Relaxed structures from a DFT study of an O vacancy holding one H in amorphous InGaZnO4

They can include metastable forms and reference structures, such as a clean host or a free molecule. Learned potentials proposed many of the starting structures, and made any amorphous part.

A periodic cell (24 Ga, 1 H, 24 In, 95 O and 24 Zn atoms, charge +1), relaxed in r2SCAN:
168
Lattice="12.9229 0 0 0 12.9229 0 0 0 12.9229" pbc="T T T"
O 5.813 0.739 0.081
O 8.534 8.385 0.092
O 9.662 2.854 0.233
Ga 6.999 5.036 0.168
Ga 12.771 10.761 0.287
O 1.518 4.04 0.62
O 8.825 5.526 0.571
In 3.801 0.478 0.688
O 11.315 9.805 0.753
O 11.012 0.138 1.046
Ga 9.688 7.115 0.953
O 6.48 10.467 0.991
Ga 3.331 4.191 1.148
O 4.684 8.14 1.299
In 6.772 8.41 1.267
O 3.442 11.103 1.299
O 8.129 0.014 1.367
Ga 12.898 0.649 1.609
O 6.89 3.841 1.64
O 12.112 2.409 1.699
O 0.38 11.732 1.675
Zn 6.628 1.114 1.837
Ga 1.758 6.972 1.784
O 1.984 0.874 1.855
In 9.159 3.927 1.946
In 12.875 4.365 2.046
Ga 5.173 11.074 2.078
O 3.175 5.844 2.153
Ga 9.669 12.895 2.309
O 10.363 7.674 2.54
Zn 2.117 11.83 2.539
O 5.007 12.853 2.478
O 2.209 8.561 2.638
Zn 10.867 9.589 2.629
O 3.573 3.275 2.744
O 0.358 6.311 2.793
O 10.948 4.528 2.923
O 7.238 7.256 2.853
Ga 4.026 8.454 2.953
O 10.186 11.394 3.267
O 9.576 1.479 3.423
Ga 6.686 3.705 3.534
O 4.992 9.951 3.502
O 12.686 0.73 3.568
In 2.046 2.095 3.644
O 6.502 1.848 3.671
Zn 3.76 4.978 3.798
Zn 11.061 6.345 3.766
In 11.414 2.412 3.865
O 0.489 3.438 3.924
O 8.424 4.277 3.877
Zn 1.289 9.381 4.146
O 12.256 9.785 4.087
Ga 6.254 6.686 4.24
Zn 5.046 0.619 4.334
O 5.621 4.948 4.278
O 1.671 11.283 4.281
O 4.533 7.451 4.388
In 12.434 11.9 4.569
Zn 0.976 6.319 4.71
O 3.226 0.984 4.829
Zn 8.135 1.366 4.774
Zn 9.208 11.255 4.913
O 8.035 9.765 5.102
Zn 6.031 10.177 5.106
O 2.698 5.496 5.361
O 12.226 5.685 5.408
O 10.276 7.583 5.423
Zn 9.219 4.011 5.615
O 1.504 8.032 5.556
Zn 11.534 9.012 5.641
O 5.075 12.018 5.597
O 7.023 7.128 5.848
Ga 8.54 8.148 5.762
O 10.992 3.002 5.872
Zn 12.846 3.883 5.938
Zn 3.349 7.37 5.877
In 2.721 12.231 5.95
O 8.136 12.644 5.854
O 7.764 2.796 6.02
O 10.845 11.781 6.053
O 1.68 2.997 6.4
O 0.591 12.765 6.388
Ga 2.834 4.362 6.806
Zn 11.095 6.258 6.806
O 2.462 10.433 6.943
Zn 6.474 12.087 6.918
O 5.901 9.839 7.022
Zn 1.201 9.045 7.241
O 4.496 3.721 7.264
O 12.224 9.566 7.33
O 9.634 4.975 7.362
In 9.41 12.594 7.579
In 0.919 1.566 7.744
Ga 7.521 2.291 7.717
O 4.06 7.75 7.658
O 8.703 7.98 7.712
Zn 4.11 9.987 7.664
O 2.878 0.563 7.839
In 6.293 7.971 7.821
In 12.301 11.681 7.751
O 6.186 1.009 7.884
O 12.696 3.569 8.094
In 10.735 2.976 8.202
O 9.167 1.626 8.254
In 4.354 1.938 8.319
O 2.253 5.397 8.25
Ga 8.668 6.135 8.435
O 11.935 0.872 8.509
Zn 5.758 4.546 8.524
O 11.338 7.136 8.467
O 6.802 6.089 8.556
O 7.617 11.891 8.625
H 7.171 3.499 8.716
In 10.391 9.059 8.652
O 10.403 11.19 8.78
Ga 2.918 7.007 8.904
O 1.416 8.095 9.002
Zn 0.771 4.622 9.271
O 4.144 10.896 9.367
O 0.796 11.719 9.434
Ga 12.705 7.501 9.641
Ga 6.43 12.919 9.729
In 2.852 12.515 9.802
O 6.222 8.627 9.91
O 1.493 1.457 10.011
O 4.713 3.555 9.966
O 4.71 0.78 10.087
O 10.245 3.716 10.162
O 8.988 6.255 10.241
Zn 8.356 10.922 10.161
O 9.05 9.118 10.314
O 11.895 9.004 10.362
In 12.553 0.445 10.5
O 3.755 6.522 10.457
O 7.354 1.301 10.639
O 12.795 5.91 10.55
Ga 5.261 10.063 10.557
Zn 0.404 10.256 10.552
O 1.877 4.268 10.926
Ga 3.702 4.73 10.913
O 6.476 11.419 10.991
In 7.661 7.621 11.068
In 8.838 2.581 11.21
In 10.668 5.448 11.282
O 10.631 1.191 11.362
In 5.62 2.257 11.562
O 7.088 3.788 11.744
O 12.002 11.648 11.699
O 4.079 9.324 11.789
In 1.782 2.372 11.918
O 2.885 12.314 11.917
In 10.328 9.246 11.972
O 9.122 11.332 11.961
Ga 0.81 5.33 12.176
O 1.216 9.918 12.293
Ga 10.419 12.522 12.318
O 10.865 7.168 12.432
O 0.088 1.37 12.47
O 6.367 6.745 12.526
In 4.096 7.221 12.473
Ga 2.921 10.55 12.529
O 12.063 4.373 12.596
O 3.67 2.44 12.713
O 4.257 5.028 12.66
Ga 11.441 2.474 12.849
Zn 7.285 11.912 12.828
O 1.732 6.816 12.854

A periodic cell (24 Ga, 1 H, 24 In, 95 O and 24 Zn atoms, charge +1), relaxed in HSE06:
168
Lattice="12.9229 0 0 0 12.9229 0 0 0 12.9229" pbc="T T T"
O 5.775 0.778 0.08
O 8.533 8.386 0.09
O 9.668 2.862 0.246
Ga 7.01 5.041 0.168
Ga 12.784 10.757 0.265
O 1.493 4.053 0.631
O 8.823 5.538 0.581
In 3.79 0.488 0.678
O 11.341 9.786 0.724
Ga 9.697 7.12 0.939
O 11.013 0.118 1.05
O 6.484 10.454 1.015
Ga 3.306 4.209 1.149
O 8.134 0.043 1.319
O 4.699 8.118 1.298
In 6.78 8.406 1.275
O 3.444 11.099 1.293
Ga 12.884 0.637 1.61
O 6.906 3.863 1.64
O 0.401 11.738 1.634
O 12.115 2.4 1.696
Zn 6.621 1.104 1.822
Ga 1.741 6.966 1.785
O 1.986 0.873 1.863
In 9.169 3.953 1.938
In 12.894 4.336 2.083
Ga 5.162 11.064 2.08
O 3.159 5.85 2.16
Ga 9.654 12.873 2.291
O 10.387 7.666 2.518
Zn 2.115 11.831 2.531
O 5.001 12.843 2.466
O 2.209 8.549 2.638
Zn 10.859 9.599 2.606
O 3.556 3.294 2.74
O 0.361 6.288 2.812
O 10.963 4.512 2.912
O 7.241 7.283 2.869
Ga 4.026 8.437 2.945
O 10.06 11.33 3.202
O 9.586 1.424 3.44
Ga 6.701 3.699 3.522
O 4.977 9.94 3.498
O 12.642 0.694 3.554
In 2.07 2.092 3.626
O 6.499 1.847 3.659
Zn 11.113 6.347 3.735
Zn 3.776 4.994 3.8
In 11.402 2.383 3.858
O 0.489 3.384 3.932
O 8.444 4.237 3.866
Zn 1.282 9.386 4.135
O 12.257 9.834 4.08
Ga 6.263 6.689 4.244
Zn 5.036 0.611 4.321
O 5.643 4.949 4.258
O 1.688 11.293 4.286
O 4.534 7.435 4.378
In 12.491 11.914 4.623
Zn 0.984 6.323 4.74
O 3.217 0.986 4.835
Zn 8.131 1.369 4.769
Zn 9.189 11.261 4.891
O 8.017 9.775 5.133
Zn 6.016 10.172 5.113
O 2.706 5.484 5.376
O 12.227 5.684 5.411
O 10.279 7.637 5.43
Zn 9.222 3.995 5.621
O 1.521 8.043 5.551
Zn 11.503 9.098 5.641
O 5.077 12.019 5.601
O 7.026 7.137 5.85
Ga 8.535 8.162 5.772
O 10.991 2.988 5.856
Zn 12.826 3.866 5.939
Zn 3.36 7.365 5.878
O 8.141 12.647 5.861
O 7.758 2.794 6.021
O 10.855 11.759 6.037
In 2.733 12.236 5.96
O 1.658 3.004 6.447
O 0.6 12.758 6.412
Ga 2.827 4.355 6.823
Zn 11.072 6.29 6.783
O 2.479 10.444 6.937
Zn 6.478 12.101 6.92
O 5.888 9.825 7.033
Zn 1.208 9.059 7.233
O 4.48 3.708 7.29
O 12.238 9.592 7.335
O 9.634 4.986 7.36
In 9.408 12.581 7.563
Ga 7.529 2.278 7.712
O 4.057 7.741 7.669
O 8.703 7.98 7.718
Zn 4.106 9.986 7.694
In 0.92 1.56 7.768
In 6.289 7.97 7.827
In 12.299 11.687 7.773
O 2.882 0.57 7.855
O 6.188 1.012 7.889
O 12.668 3.548 8.123
O 9.186 1.616 8.212
In 10.717 2.988 8.215
In 4.364 1.929 8.326
O 2.25 5.396 8.263
Ga 8.656 6.138 8.429
O 11.955 0.847 8.527
Zn 5.758 4.537 8.539
O 6.796 6.087 8.534
O 11.346 7.16 8.45
O 7.621 11.909 8.635
H 7.181 3.484 8.723
In 10.391 9.055 8.654
O 10.387 11.177 8.751
Ga 2.912 7.006 8.91
O 1.414 8.093 8.995
Zn 0.76 4.624 9.269
O 4.138 10.891 9.397
O 0.81 11.725 9.437
Ga 12.704 7.51 9.631
Ga 6.445 0.003 9.749
In 2.86 12.521 9.81
O 6.238 8.627 9.918
O 1.497 1.456 10.022
O 4.704 3.563 9.988
O 4.721 0.781 10.083
O 10.198 3.718 10.159
O 8.981 6.263 10.232
Zn 8.375 10.926 10.155
O 9.063 9.118 10.317
O 11.898 9.009 10.355
In 12.568 0.449 10.512
O 12.781 5.92 10.538
O 3.737 6.524 10.468
Zn 0.417 10.253 10.54
O 7.355 1.323 10.64
Ga 5.275 10.063 10.565
O 1.86 4.275 10.937
Ga 3.682 4.734 10.925
O 6.491 11.417 10.997
In 7.675 7.627 11.072
In 8.83 2.585 11.245
In 10.667 5.447 11.251
O 10.64 1.204 11.376
In 5.613 2.267 11.56
O 12.016 11.662 11.691
O 7.083 3.784 11.758
O 4.102 9.325 11.803
In 1.769 2.386 11.915
O 2.906 12.313 11.915
In 10.338 9.237 11.963
O 9.152 11.329 11.953
Ga 0.783 5.334 12.179
O 1.234 9.927 12.276
Ga 10.436 12.529 12.314
O 10.846 7.159 12.403
O 0.091 1.381 12.466
O 6.378 6.743 12.518
In 4.118 7.223 12.468
Ga 2.935 10.552 12.523
O 12.05 4.362 12.555
O 3.641 2.451 12.708
O 4.231 5.045 12.666
Ga 11.446 2.485 12.847
Zn 7.322 11.862 12.838
O 1.695 6.81 12.865

A periodic cell (24 Ga, 24 In, 96 O and 24 Zn atoms), relaxed in r2SCAN:
168
Lattice="12.9229 0 0 0 12.9229 0 0 0 12.9229" pbc="T T T"
O 5.795 0.709 0.121
O 8.537 8.329 0.087
O 9.654 2.866 0.184
Ga 6.995 5.014 0.232
Ga 12.758 10.744 0.278
O 8.807 5.492 0.645
In 3.791 0.447 0.712
O 1.514 4.026 0.654
O 11.307 9.784 0.75
O 10.996 0.154 0.984
Ga 9.678 7.076 0.981
O 6.477 10.439 1.013
Ga 3.328 4.166 1.184
O 4.687 8.143 1.304
In 6.784 8.381 1.265
O 3.425 11.089 1.3
O 8.117 12.891 1.405
Ga 12.91 0.632 1.606
O 12.096 2.385 1.705
O 6.886 3.796 1.693
O 0.368 11.713 1.67
Ga 1.752 6.933 1.82
O 1.983 0.853 1.881
Zn 6.619 1.081 1.865
In 9.162 3.865 1.964
In 12.865 4.338 2.069
Ga 5.154 11.035 2.087
O 3.195 5.834 2.178
Ga 9.693 12.876 2.282
O 4.998 12.813 2.503
O 10.363 7.647 2.56
Zn 10.895 9.547 2.634
Zn 2.104 11.801 2.554
O 2.213 8.524 2.655
O 3.572 3.269 2.788
O 0.366 6.271 2.843
O 7.206 7.149 2.805
O 10.946 4.505 2.939
Ga 4.031 8.396 2.97
O 10.281 11.408 3.256
O 9.575 1.454 3.41
O 4.906 9.941 3.519
O 12.683 0.69 3.565
Ga 6.706 3.669 3.587
O 6.507 1.809 3.699
In 2.047 2.081 3.678
Zn 3.795 4.983 3.829
Zn 11.036 6.317 3.816
In 11.423 2.369 3.878
O 0.479 3.408 3.94
O 8.451 4.223 3.911
O 12.267 9.719 4.099
Zn 1.304 9.344 4.167
O 5.653 4.92 4.341
Ga 6.306 6.66 4.28
O 1.661 11.249 4.293
Zn 5.049 0.596 4.353
O 4.57 7.409 4.405
In 12.415 11.848 4.552
O 7.98 9.772 4.726
O 3.223 0.948 4.835
Zn 8.141 1.284 4.782
Zn 0.956 6.297 4.78
Zn 9.198 11.239 4.849
Zn 6.031 10.184 5.059
O 2.714 5.487 5.386
O 10.273 7.559 5.412
O 12.196 5.676 5.487
O 1.544 8.006 5.577
Ga 8.571 8.303 5.65
O 5.071 12.013 5.616
Zn 9.233 3.937 5.652
Zn 11.572 8.944 5.679
O 7.136 7.158 5.838
O 11.034 2.926 5.879
Zn 3.4 7.351 5.914
O 8.114 12.556 5.866
O 7.786 2.706 6.029
Zn 12.857 3.879 5.963
O 10.84 11.702 6.043
In 2.75 12.189 5.959
O 1.72 2.991 6.384
O 0.62 12.749 6.385
Ga 2.869 4.349 6.827
Zn 10.933 6.214 6.859
O 5.932 9.836 6.977
O 2.515 10.402 6.959
Zn 6.452 11.988 6.968
O 4.533 3.731 7.312
Zn 1.242 9.029 7.26
O 12.283 9.56 7.332
O 9.655 4.812 7.415
O 8.682 8.696 7.474
In 9.388 12.424 7.586
In 0.995 1.552 7.738
Ga 7.63 2.189 7.735
O 4.112 7.744 7.686
Zn 4.152 9.873 7.683
In 12.337 11.672 7.745
In 6.595 8.041 7.829
O 2.938 0.565 7.85
O 6.241 0.974 7.954
O 12.747 3.538 8.101
O 9.255 1.461 8.233
In 10.819 2.817 8.17
O 2.286 5.38 8.275
In 4.42 1.942 8.364
O 12.029 0.873 8.514
O 11.317 7.156 8.459
Zn 5.733 4.617 8.609
In 10.384 9.075 8.622
O 6.874 6.154 8.679
O 7.607 11.801 8.673
O 10.512 11.204 8.838
O 7.436 3.579 8.91
Ga 8.495 5.13 8.853
Ga 2.957 7.001 8.913
O 1.43 8.064 9.015
Zn 0.788 4.619 9.277
O 4.172 10.87 9.354
O 0.839 11.697 9.441
Ga 12.693 7.486 9.619
In 2.889 12.493 9.802
Ga 6.461 12.887 9.77
O 6.27 8.658 9.918
O 1.54 1.436 10.038
O 4.686 3.521 10.017
O 10.176 3.734 10.043
O 4.741 0.755 10.123
Zn 8.27 10.776 10.208
O 9.061 9.011 10.318
O 8.957 6.056 10.383
O 11.903 8.977 10.382
In 12.604 0.417 10.506
O 3.756 6.501 10.487
Zn 0.403 10.231 10.541
O 12.796 5.898 10.55
Ga 5.248 10.037 10.576
O 7.393 1.175 10.786
Ga 3.692 4.711 10.947
O 1.869 4.251 10.952
In 7.643 7.512 11.019
O 6.457 11.384 11.039
In 8.795 2.603 11.14
O 10.663 1.194 11.328
In 10.711 5.393 11.319
In 5.628 2.223 11.597
O 12.013 11.633 11.687
O 7.064 3.755 11.82
O 4.058 9.293 11.791
In 1.791 2.355 11.941
O 2.895 12.289 11.918
In 10.332 9.172 11.975
O 9.121 11.284 11.956
Ga 0.809 5.31 12.191
Ga 10.409 12.499 12.25
O 1.207 9.899 12.296
O 0.112 1.33 12.496
O 6.358 6.71 12.537
O 10.887 7.112 12.482
In 4.092 7.195 12.502
Ga 2.909 10.528 12.532
O 12.082 4.303 12.568
O 4.239 5.01 12.694
O 3.667 2.421 12.76
Zn 7.285 11.897 12.846
Ga 11.416 2.391 12.852
O 1.718 6.789 12.888

A periodic cell (24 Ga, 1 H, 24 In, 95 O and 24 Zn atoms, charge -1), relaxed in r2SCAN:
168
Lattice="12.9229 0 0 0 12.9229 0 0 0 12.9229" pbc="T T T"
O 12.193 4.776 0.009
O 1.83 6.887 -0.001
O 5.873 0.708 0.112
Ga 11.19 2.02 0.131
O 8.505 8.407 0.112
Ga 6.837 5.074 0.245
Ga 12.791 10.828 0.285
O 9.527 2.764 0.364
O 8.701 5.525 0.648
In 3.838 0.458 0.706
O 1.617 4.01 0.741
O 11.376 9.811 0.749
O 10.88 0.227 0.911
Ga 9.622 7.101 0.957
O 6.45 10.457 1.04
Ga 3.414 4.17 1.229
In 6.733 8.4 1.238
O 4.642 8.196 1.294
O 3.428 11.119 1.315
O 8.064 12.831 1.511
Ga 0.169 0.757 1.676
O 12.072 2.392 1.746
O 6.697 3.885 1.706
O 0.392 11.825 1.665
Zn 6.615 1.064 1.925
Ga 1.78 6.956 1.856
O 2.074 0.926 1.981
In 9.11 3.971 1.999
In 12.814 4.406 2.01
Ga 5.141 11.043 2.127
O 3.236 5.865 2.216
Ga 9.664 0.012 2.314
O 10.343 7.665 2.523
O 4.997 12.832 2.524
Zn 10.945 9.549 2.624
Zn 2.137 11.846 2.592
O 7.111 7.01 2.67
O 2.207 8.556 2.692
O 3.725 3.347 2.894
O 0.363 6.336 2.853
O 10.896 4.532 3.006
Ga 4.015 8.399 2.971
O 10.3 11.426 3.182
Ga 6.568 3.674 3.544
O 4.901 9.923 3.539
O 12.704 0.753 3.607
O 9.571 1.413 3.562
O 6.476 1.828 3.778
In 2.103 2.23 3.76
Zn 11.125 6.412 3.782
In 11.407 2.424 3.877
O 0.47 3.485 3.902
O 8.337 4.125 3.909
Zn 3.827 5.083 3.896
O 12.312 9.793 4.06
Ga 6.326 6.7 4.234
Zn 1.31 9.387 4.21
O 1.69 11.3 4.324
Zn 5.012 0.599 4.39
O 4.557 7.343 4.368
In 12.449 11.898 4.543
O 5.723 4.916 4.63
Zn 9.082 11.288 4.641
O 7.926 9.778 4.682
Zn 0.972 6.364 4.771
O 3.207 1.002 4.887
Zn 8.082 1.451 4.975
Zn 6.007 10.179 5.092
O 2.686 5.514 5.408
O 12.205 5.755 5.441
O 10.335 7.827 5.357
Zn 9.193 4.06 5.629
O 1.603 8.046 5.591
O 4.995 11.98 5.611
O 7.158 7.227 5.741
Ga 8.591 8.378 5.668
Zn 11.399 9.396 5.716
O 8.026 12.535 5.728
O 10.976 2.987 5.877
Zn 3.418 7.362 5.925
Zn 12.763 3.961 5.984
O 10.806 11.451 5.966
In 2.729 12.245 6.023
O 7.612 2.974 6.276
O 1.56 3.032 6.379
O 0.571 12.777 6.427
Zn 6.191 4.447 6.687
Ga 2.791 4.325 6.815
Zn 10.994 6.471 6.755
O 4.445 3.6 7.004
O 5.91 9.752 6.976
O 2.497 10.446 7.004
Zn 6.378 12.028 6.953
O 9.559 5.256 7.067
Zn 1.243 9.033 7.27
O 12.329 9.62 7.394
In 9.282 12.187 7.444
O 8.648 8.682 7.506
O 4.124 7.701 7.691
Zn 4.142 9.868 7.673
O 9.226 1.257 7.793
In 1.009 1.599 7.816
In 6.547 7.897 7.796
In 12.349 11.697 7.831
O 2.969 0.684 7.896
O 6.281 0.855 7.916
In 10.757 2.607 8.043
O 6.798 5.77 8.041
Ga 7.654 2.256 8.056
O 12.613 3.524 8.198
O 2.251 5.315 8.298
In 4.587 2.055 8.4
O 11.361 7.202 8.453
O 12.044 0.858 8.58
H 6.48 3.236 8.622
Ga 8.512 5.282 8.582
In 10.391 9.057 8.639
O 7.588 11.694 8.655
O 10.482 11.186 8.815
Ga 2.956 6.939 8.902
O 8.988 3.475 9.033
O 1.458 8.046 9.012
Zn 0.728 4.602 9.346
O 4.172 10.855 9.349
O 0.89 11.756 9.496
Ga 12.711 7.496 9.641
Ga 6.533 12.891 9.743
In 2.964 12.559 9.808
O 6.29 8.567 9.877
O 4.825 0.703 10.125
O 1.541 1.511 10.122
O 4.461 3.321 10.129
O 8.858 6.112 10.177
Zn 8.271 10.75 10.2
O 9.105 9.031 10.343
O 11.955 9.01 10.405
O 3.753 6.504 10.491
Ga 5.29 10.009 10.515
Zn 0.47 10.242 10.537
In 12.672 0.467 10.589
O 7.469 1.377 10.557
O 12.797 5.932 10.578
Ga 3.733 4.717 10.936
O 1.859 4.343 11.027
O 6.485 11.369 11.03
In 7.718 7.551 11.08
In 8.832 2.922 11.183
O 10.657 1.224 11.318
In 10.642 5.28 11.435
In 5.635 2.215 11.569
O 11.999 11.661 11.686
O 6.989 3.826 11.824
O 4.105 9.32 11.775
O 2.947 12.318 11.928
In 1.795 2.471 12.034
In 10.383 9.202 11.983
O 9.074 11.273 11.967
Ga 0.839 5.463 12.233
Ga 10.36 12.476 12.164
O 1.242 9.971 12.314
O 10.729 7.147 12.392
O 6.329 6.798 12.527
In 4.068 7.225 12.487
Ga 2.965 10.556 12.525
O 0.132 1.345 12.595
O 4.309 5.027 12.71
O 3.704 2.419 12.855
Zn 7.258 11.899 12.876

A periodic cell (24 Ga, 1 H, 24 In, 95 O and 24 Zn atoms, charge -1), relaxed in HSE06:
168
Lattice="12.9229 0 0 0 12.9229 0 0 0 12.9229" pbc="T T T"
O 12.204 4.815 0.031
O 1.837 6.882 0.011
O 5.844 0.726 0.105
Ga 11.173 1.998 0.134
O 8.498 8.399 0.108
Ga 6.854 5.078 0.252
Ga 12.803 10.803 0.261
O 9.524 2.756 0.376
In 3.828 0.457 0.69
O 8.702 5.529 0.68
O 11.393 9.786 0.719
O 1.611 4.005 0.753
O 10.884 0.208 0.912
Ga 9.622 7.105 0.954
O 6.449 10.449 1.053
Ga 3.404 4.177 1.229
In 6.732 8.397 1.234
O 4.65 8.173 1.295
O 3.43 11.113 1.306
O 8.063 12.859 1.474
O 0.408 11.813 1.623
Ga 0.148 0.732 1.664
O 12.068 2.377 1.739
O 6.696 3.906 1.712
Zn 6.602 1.062 1.91
Ga 1.785 6.941 1.863
O 2.06 0.915 1.974
In 9.128 3.969 1.994
In 12.818 4.379 2.011
Ga 5.132 11.038 2.125
O 3.238 5.858 2.225
Ga 9.652 12.912 2.299
O 10.37 7.658 2.507
O 4.985 12.827 2.51
Zn 10.937 9.566 2.606
Zn 2.127 11.838 2.578
O 7.117 7.054 2.691
O 2.212 8.538 2.697
O 3.713 3.348 2.888
O 0.377 6.303 2.858
O 10.909 4.507 3.002
Ga 4.021 8.391 2.968
O 10.198 11.369 3.131
Ga 6.587 3.674 3.541
O 4.894 9.92 3.535
O 12.651 0.706 3.58
O 9.581 1.375 3.561
In 2.118 2.215 3.716
Zn 11.163 6.398 3.748
O 6.468 1.83 3.767
In 11.401 2.394 3.867
O 0.469 3.429 3.898
O 8.361 4.08 3.897
Zn 3.837 5.079 3.903
O 12.316 9.839 4.056
Ga 6.327 6.708 4.239
Zn 1.306 9.393 4.197
O 1.712 11.309 4.327
Zn 4.994 0.601 4.373
O 4.557 7.338 4.366
O 5.741 4.916 4.618
Zn 9.067 11.293 4.646
In 12.504 11.909 4.607
O 7.908 9.79 4.721
Zn 0.978 6.364 4.786
O 3.189 1.008 4.888
Zn 8.082 1.453 4.953
Zn 5.988 10.177 5.107
O 2.689 5.502 5.418
O 12.206 5.75 5.435
O 10.331 7.864 5.361
Zn 9.203 4.051 5.633
O 1.605 8.053 5.585
O 4.999 11.995 5.62
O 7.156 7.237 5.742
Ga 8.584 8.386 5.678
Zn 11.393 9.431 5.706
O 8.035 12.55 5.744
O 10.981 2.966 5.87
Zn 3.416 7.358 5.926
Zn 12.755 3.941 5.963
O 10.808 11.48 5.951
In 2.742 12.253 6.031
O 7.62 2.971 6.271
O 1.539 3.042 6.433
O 0.58 12.771 6.446
Zn 6.184 4.436 6.708
Zn 10.978 6.489 6.731
Ga 2.782 4.326 6.833
Zn 6.391 12.075 6.947
O 4.431 3.601 7.028
O 5.894 9.737 6.987
O 2.511 10.459 6.999
O 9.545 5.277 7.051
Zn 1.248 9.047 7.264
O 12.34 9.65 7.379
In 9.291 12.204 7.44
O 8.645 8.675 7.516
O 4.099 7.7 7.7
Zn 4.137 9.864 7.704
O 9.237 1.26 7.811
In 1.011 1.598 7.846
In 6.555 7.907 7.798
O 2.969 0.697 7.916
O 6.287 0.884 7.931
In 12.357 11.7 7.851
Ga 7.668 2.27 8.05
In 10.76 2.598 8.047
O 6.798 5.789 8.032
O 12.591 3.504 8.238
O 2.242 5.319 8.31
In 4.591 2.062 8.418
O 11.372 7.232 8.425
O 12.057 0.846 8.59
H 6.487 3.266 8.612
Ga 8.509 5.294 8.571
In 10.382 9.058 8.637
O 7.6 11.725 8.656
O 10.479 11.177 8.784
Ga 2.943 6.942 8.913
O 8.991 3.485 9.011
O 1.446 8.049 9.011
Zn 0.716 4.606 9.352
O 4.156 10.848 9.38
O 0.898 11.76 9.499
Ga 12.7 7.5 9.634
In 2.974 12.565 9.816
Ga 6.551 12.914 9.752
O 6.299 8.573 9.882
O 4.834 0.706 10.122
O 1.537 1.51 10.139
O 4.464 3.325 10.141
O 8.84 6.127 10.16
Zn 8.279 10.758 10.195
O 9.108 9.035 10.343
O 11.951 9.012 10.399
O 3.732 6.5 10.501
Ga 5.301 10.014 10.523
Zn 0.483 10.231 10.524
In 12.681 0.467 10.598
O 7.47 1.408 10.562
O 12.793 5.943 10.576
Ga 3.717 4.713 10.945
O 1.845 4.342 11.042
O 6.496 11.375 11.024
In 7.72 7.552 11.075
In 8.828 2.963 11.183
O 10.673 1.204 11.326
In 10.638 5.256 11.451
In 5.637 2.222 11.569
O 12.017 11.66 11.678
O 6.984 3.828 11.839
O 4.13 9.316 11.79
O 2.965 12.308 11.924
In 1.778 2.48 12.047
In 10.384 9.184 11.972
O 9.092 11.268 11.96
Ga 0.833 5.481 12.232
Ga 10.38 12.461 12.161
O 1.262 9.965 12.294
O 10.699 7.134 12.372
O 6.337 6.791 12.526
In 4.075 7.219 12.487
Ga 2.978 10.55 12.518
O 0.13 1.348 12.595
O 4.288 5.031 12.71
O 3.68 2.414 12.851
Zn 7.272 11.878 12.878
